YNbGe (I4/mmm)

YNbGe was modelled from YZrGe (I4/mmm; itself a constructed crystal) by replacing Zr by Nb.

VASP relaxed the cell in r2SCAN, with PBE PAW potentials (Ge_d, Y_sv, Nb_sv), a 500 eV cutoff, Gaussian smearing of 0.1 eV. That geometry also served for vdW-DF3-opt2 (Quantum ESPRESSO). A copy was also relaxed with PBEsol (VASP) and the machine-learned potential PET-MAD-S 1.6.

Computing times, on virtual CPUs of a shared Intel Xeon server
Method | k-points | One run
r2SCAN (VASP) | 9×9×9 | not given
r2SCAN (GPAW) | 9×9×9 | 11 min on 6 CPUs
PBEsol (VASP) | 9×9×9 | not given
vdW-DF3-opt2 (Quantum ESPRESSO) | 9×9×9 | not given
MS2 (VASP) | 9×9×9 | not given
PET-MAD-S 1.6 | n/a | under 1 s on 1 CPU
One run is the wall time to compute the 6-atom cell from scratch, at fixed geometry with those k-points, plus any analysis of its bands, orbitals and charges, which differs between methods.

vdW-DF3-opt2 is a nonlocal van der Waals functional of the third generation, whose exchange and kernel were fitted together to molecular dimers. The density of states is a broadened average over interpolated bands, and can be 20% or more from the value at the Fermi level itself.

data_YNbGe
_symmetry_space_group_name_H-M 'I4/mmm'
_symmetry_Int_Tables_number 139
_cell_length_a 4.012
_cell_length_b 4.012
_cell_length_c 15.743
_cell_angle_alpha 90
_cell_angle_beta 90
_cell_angle_gamma 90
loop_
_atom_site_label
_atom_site_fract_x
_atom_site_fract_y
_atom_site_fract_z
Ge1 0 0 0.3745
Y1 0 0 0.1743
Nb1 0 0.5 0

Formation energy (eV/atom): r2SCAN gives −0.719, PBEsol gives −0.685, PET-MAD-S 1.6 gives −0.740
Volume per atom (Å³): r2SCAN gives 21.12, PBEsol gives 20.42, PET-MAD-S 1.6 gives 21.40
Bulk modulus (GPa): PET-MAD-S 1.6 gives 90
Density of states at E_F (states/eV per atom): r2SCAN gives 1.01, PBEsol gives 1.12, vdW-DF3-opt2 gives 1.13

It has no band gap in r2SCAN, and the states at the Fermi level are mainly Y d and Nb d.

At 0 K, PET-MAD-S 1.6 finds no imaginary vibration in a supercell of 24 atoms.